Relaxed point defects in Mg2CdSe3 (Cc)

Each is one defect in a periodic cell, named by the atoms that it adds and removes. Nearby atoms may have rearranged, and its site needn't be the most stable one. Unless it was free, the lattice is the bulk crystal's, which may come from another functional.

One interstitial Mg atom (Cd8Mg17Se24, charge +2), relaxed in r2SCAN+rVV10:
49
Lattice="6.1136 -6.3454 -6.9047 6.1136 6.3454 -6.9047 8.5395 -6.3454 6.9172" pbc="T T T"
Mg 13.512 -1.026 -12.099
Mg 10.868 -1.053 -10.28
Se 13.424 -1.116 -9.578
Se 9.728 -3.147 -9.46
Se 9.815 1.091 -9.461
Mg 13.497 -5.297 -6.909
Mg 9.788 -3.119 -6.921
Mg 9.775 1.032 -6.926
Cd 13.41 -1.068 -6.749
Se 8.511 -5.293 -6.082
Se 15.911 -5.22 -6.095
Se 12.175 -3.275 -6.064
Se 12.182 1.155 -6.131
Se 8.617 -1.046 -6.024
Se 8.5 3.182 -6.006
Mg 12.238 -7.411 -3.452
Cd 15.864 -5.29 -3.456
Mg 4.911 -3.204 -3.487
Mg 12.244 -3.2 -3.501
Mg 8.587 -1.053 -3.472
Cd 4.907 1.08 -3.466
Cd 12.221 1.085 -3.481
Cd 8.639 -5.124 -3.303
Mg 8.621 3.03 -3.343
Se 3.648 -1.122 -2.728
Se 11.015 -1.123 -2.682
Se 11 -9.452 -2.569
Se 14.652 -7.473 -2.65
Se 11.113 -5.295 -2.571
Se 7.287 -3.053 -2.56
Se 14.637 -3.099 -2.632
Se 7.381 1 -2.554
Cd 3.891 -1.065 -0.162
Mg 14.573 -11.52 -0.147
Mg 14.584 -3.268 -0.126
Cd 10.879 -1.076 -0.074
Mg 11.017 -9.488 -0.016
Cd 14.67 -7.425 -0.018
Mg 11.005 -5.31 -0.017
Mg 7.393 -3.152 -0.006
Se 9.817 -7.401 0.839
Se 13.41 -5.266 0.82
Se 13.403 -9.559 0.886
Se 9.788 -3.254 0.869
Se 6.243 -1.054 0.904
Se 13.545 -1.046 0.89
Mg 9.763 -7.4 3.395
Mg 9.774 -3.183 3.422
Se 8.611 -5.296 4.26
